Relaxed structures from a DFT study of interstitial Fe at the coherent twin boundary on (111) in Si (Fd-3m)

They can include metastable forms and reference structures, such as a clean host or a free molecule. Learned potentials proposed many of the starting structures, and made any amorphous part.

A guest at one site (FeSi288, net moment 2 μB), relaxed in r2SCAN:
289
Lattice="11.5496 -6.6682 0 0 13.3363 0 0 0 37.7546" pbc="T T T"
Fe 0.963 1.667 1.163
Si 3.838 0.008 2.341
Si 7.687 -0.003 2.343
Si 11.53 0.003 2.334
Si 5.795 3.333 2.35
Si 9.619 3.324 2.342
Si 3.841 6.655 2.341
Si 7.68 6.678 2.334
Si 1.93 9.989 2.349
Si 5.758 9.998 2.341
Si 9.596 -3.327 2.351
Si 1.964 3.333 2.364
Si 11.525 6.618 2.434
Si 5.761 -1.115 3.127
Si 9.611 -1.107 3.132
Si 7.705 2.212 3.135
Si 11.547 2.222 3.13
Si 9.582 5.542 3.129
Si 1.9 5.555 3.117
Si 5.769 5.554 3.131
Si 3.846 8.874 3.134
Si 7.679 8.895 3.131
Si 11.472 -4.463 3.198
Si 3.881 2.226 3.151
Si 1.933 12.201 3.152
Si 5.777 -1.116 5.487
Si 9.628 -1.118 5.49
Si 0.02 2.217 5.525
Si 3.869 2.217 5.504
Si 7.707 2.216 5.493
Si 1.925 5.548 5.481
Si 5.779 5.552 5.489
Si 9.622 5.552 5.487
Si 0.004 8.884 5.488
Si 3.856 8.883 5.491
Si 7.704 8.887 5.489
Si 1.937 12.21 5.503
Si 7.702 -2.227 6.273
Si 1.946 1.098 6.28
Si 5.788 1.102 6.283
Si 9.631 1.105 6.276
Si 0.005 4.446 6.284
Si 3.853 4.443 6.274
Si 7.702 4.439 6.279
Si 1.93 7.772 6.27
Si 5.781 7.773 6.276
Si 9.629 7.774 6.276
Si 0 11.108 6.271
Si 3.86 11.103 6.284
Si 7.701 -2.227 8.629
Si 1.93 1.105 8.634
Si 5.781 1.104 8.636
Si 9.628 1.107 8.631
Si 0 4.446 8.637
Si 3.85 4.443 8.629
Si 7.699 4.44 8.633
Si 1.927 7.773 8.627
Si 5.778 7.774 8.631
Si 9.623 7.774 8.631
Si 0 11.109 8.627
Si 3.855 11.106 8.636
Si 9.626 -3.339 9.418
Si 3.855 -0.006 9.422
Si 7.705 -0.006 9.422
Si 1.926 3.331 9.418
Si 5.775 3.329 9.419
Si 9.626 3.33 9.418
Si 0.003 6.667 9.424
Si 3.852 6.665 9.419
Si 7.701 6.662 9.421
Si 1.926 9.997 9.415
Si 5.78 9.996 9.422
Si 0.001 13.332 9.417
Si 9.626 -3.337 11.794
Si 3.852 -0.004 11.797
Si 7.703 -0.004 11.797
Si 1.927 3.331 11.794
Si 5.775 3.331 11.794
Si 9.626 3.331 11.794
Si 0.002 6.667 11.798
Si 3.851 6.666 11.794
Si 7.701 6.664 11.796
Si 1.926 9.999 11.792
Si 5.778 9.998 11.797
Si 0.001 13.333 11.793
Si 7.702 -2.226 12.584
Si 1.926 1.108 12.582
Si 5.777 1.108 12.583
Si 9.626 1.109 12.584
Si 0.001 4.443 12.582
Si 3.851 4.443 12.582
Si 7.7 4.442 12.583
Si 1.927 7.777 12.584
Si 5.776 7.776 12.584
Si 9.626 7.776 12.582
Si 0.001 11.111 12.581
Si 3.851 11.109 12.582
Si 9.626 -5.559 14.937
Si 7.701 -2.225 14.938
Si 1.926 1.11 14.936
Si 5.776 1.11 14.937
Si 9.626 1.11 14.938
Si 0.001 4.444 14.936
Si 3.851 4.444 14.937
Si 7.701 4.443 14.937
Si 1.927 7.778 14.938
Si 5.776 7.777 14.938
Si 0.001 11.112 14.936
Si 3.851 11.111 14.937
Si 1.926 -1.113 15.721
Si 5.775 -1.113 15.721
Si 9.626 -1.113 15.721
Si 0.001 2.221 15.721
Si 3.851 2.221 15.721
Si 7.701 2.221 15.722
Si 1.926 5.555 15.721
Si 5.776 5.555 15.721
Si 9.626 5.555 15.72
Si 0.001 8.89 15.721
Si 3.851 8.889 15.722
Si 7.701 8.889 15.721
Si 7.701 -4.446 18.078
Si 1.925 -1.112 18.077
Si 5.775 -1.112 18.077
Si 9.625 -1.112 18.078
Si 0.001 2.222 18.077
Si 3.85 2.222 18.077
Si 7.7 2.222 18.078
Si 1.925 5.556 18.077
Si 5.775 5.556 18.078
Si 9.625 5.556 18.077
Si 0.001 8.891 18.078
Si 3.851 8.891 18.078
Si 5.775 -3.334 18.862
Si 9.625 -3.334 18.862
Si 0 0 18.862
Si 3.85 0 18.862
Si 7.7 -0.001 18.862
Si 1.925 3.334 18.862
Si 5.775 3.334 18.862
Si 9.625 3.334 18.862
Si 0 6.668 18.862
Si 3.85 6.668 18.862
Si 7.7 6.668 18.862
Si 1.925 10.002 18.862
Si 5.775 -3.333 21.219
Si 9.625 -3.333 21.219
Si 0 0.001 21.219
Si 3.85 0.001 21.218
Si 7.699 0.001 21.218
Si 1.925 3.335 21.219
Si 5.775 3.335 21.219
Si 9.625 3.335 21.219
Si 0 6.669 21.218
Si 3.85 6.669 21.218
Si 7.7 6.669 21.218
Si 1.925 10.003 21.219
Si 9.625 -5.556 22.004
Si 3.849 -2.222 22.003
Si 7.7 -2.222 22.004
Si 1.925 1.112 22.003
Si 5.774 1.113 22.003
Si 9.624 1.112 22.002
Si 0 4.446 22.004
Si 3.849 4.447 22.004
Si 7.699 4.447 22.003
Si 1.925 7.78 22.003
Si 5.775 7.78 22.003
Si 0 11.115 22.004
Si 9.624 -5.555 24.36
Si 3.849 -2.221 24.359
Si 7.699 -2.22 24.36
Si 1.924 1.114 24.36
Si 5.774 1.114 24.359
Si 9.624 1.114 24.359
Si 0 4.448 24.36
Si 3.849 4.448 24.36
Si 7.699 4.448 24.359
Si 1.924 7.781 24.359
Si 5.774 7.782 24.359
Si 0 11.116 24.36
Si 7.699 -4.443 25.143
Si 1.924 -1.109 25.144
Si 5.774 -1.109 25.143
Si 9.624 -1.108 25.144
Si -0.001 2.225 25.144
Si 3.849 2.225 25.144
Si 7.699 2.225 25.143
Si 11.548 2.225 25.143
Si 1.924 5.559 25.145
Si 5.774 5.56 25.144
Si 9.624 5.559 25.144
Si 3.849 8.893 25.142
Si 7.698 -4.442 27.498
Si 1.924 -1.108 27.499
Si 5.773 -1.107 27.496
Si 9.624 -1.106 27.499
Si -0.001 2.227 27.499
Si 3.849 2.227 27.499
Si 7.699 2.227 27.497
Si 11.548 2.225 27.497
Si 1.924 5.56 27.5
Si 5.774 5.561 27.498
Si 9.624 5.56 27.498
Si 3.849 8.894 27.496
Si 11.548 -6.665 28.287
Si 5.772 -3.33 28.284
Si 9.622 -3.33 28.284
Si 3.849 0.004 28.287
Si 7.697 0.004 28.284
Si 1.924 3.338 28.288
Si 5.774 3.338 28.285
Si 9.624 3.337 28.286
Si -0.001 6.672 28.289
Si 3.849 6.672 28.287
Si 7.7 6.672 28.286
Si 1.923 10.004 28.283
Si 11.548 -6.664 30.663
Si 5.77 -3.328 30.658
Si 9.62 -3.327 30.659
Si 3.849 0.005 30.663
Si 7.695 0.007 30.658
Si 1.924 3.339 30.664
Si 5.774 3.341 30.66
Si 9.623 3.338 30.662
Si -0.001 6.674 30.665
Si 3.849 6.673 30.662
Si 7.7 6.674 30.662
Si 1.923 10.004 30.657
Si 7.694 -4.438 31.444
Si 11.545 -4.439 31.447
Si 1.925 -1.111 31.444
Si 9.619 -1.103 31.445
Si 3.852 2.229 31.45
Si 7.697 2.229 31.45
Si 5.775 5.563 31.448
Si 3.847 8.896 31.449
Si 5.774 -1.107 31.451
Si 11.548 2.229 31.454
Si 1.925 5.562 31.453
Si 9.624 5.56 31.451
Si 7.687 -4.436 33.797
Si 11.529 -4.432 33.8
Si 5.773 -1.107 33.807
Si 9.614 -1.1 33.797
Si 3.845 2.229 33.804
Si 7.694 2.23 33.805
Si 11.545 2.231 33.811
Si 1.925 5.563 33.809
Si 5.773 5.564 33.802
Si 9.622 5.56 33.807
Si 3.844 8.898 33.805
Si 1.921 12.225 33.796
Si 3.847 -2.216 34.591
Si 7.698 -2.217 34.594
Si 11.538 -2.207 34.577
Si 1.905 1.117 34.556
Si 5.771 1.116 34.592
Si 9.619 1.12 34.59
Si 3.853 4.451 34.593
Si 7.696 4.451 34.591
Si 1.922 7.786 34.593
Si 5.768 7.787 34.588
Si 9.606 7.786 34.577
Si 0 11.123 34.599
Si 3.864 -2.226 36.949
Si 11.542 -2.198 36.928
Si 2.003 1.13 36.883
Si 5.796 1.108 36.949
Si 9.629 1.128 36.947
Si 7.706 4.449 36.949
Si 5.77 7.791 36.945
Si 9.594 7.777 36.93
Si 7.714 -2.218 36.954
Si 3.893 4.46 36.952
Si 1.928 7.781 36.951
Si 0.025 11.116 36.963
Si 1.95 3.385 37.647
Si 5.788 -3.33 37.737
Si 9.637 -3.341 37.74
Si 3.879 -0.007 37.729
Si 7.717 0.004 37.739
Si 11.545 0.014 37.731
Si 5.795 3.325 37.747
Si 9.634 3.348 37.74
Si 3.856 6.679 37.739
Si 7.68 6.669 37.731
Si 11.511 6.67 37.717
Si 1.945 10 37.747
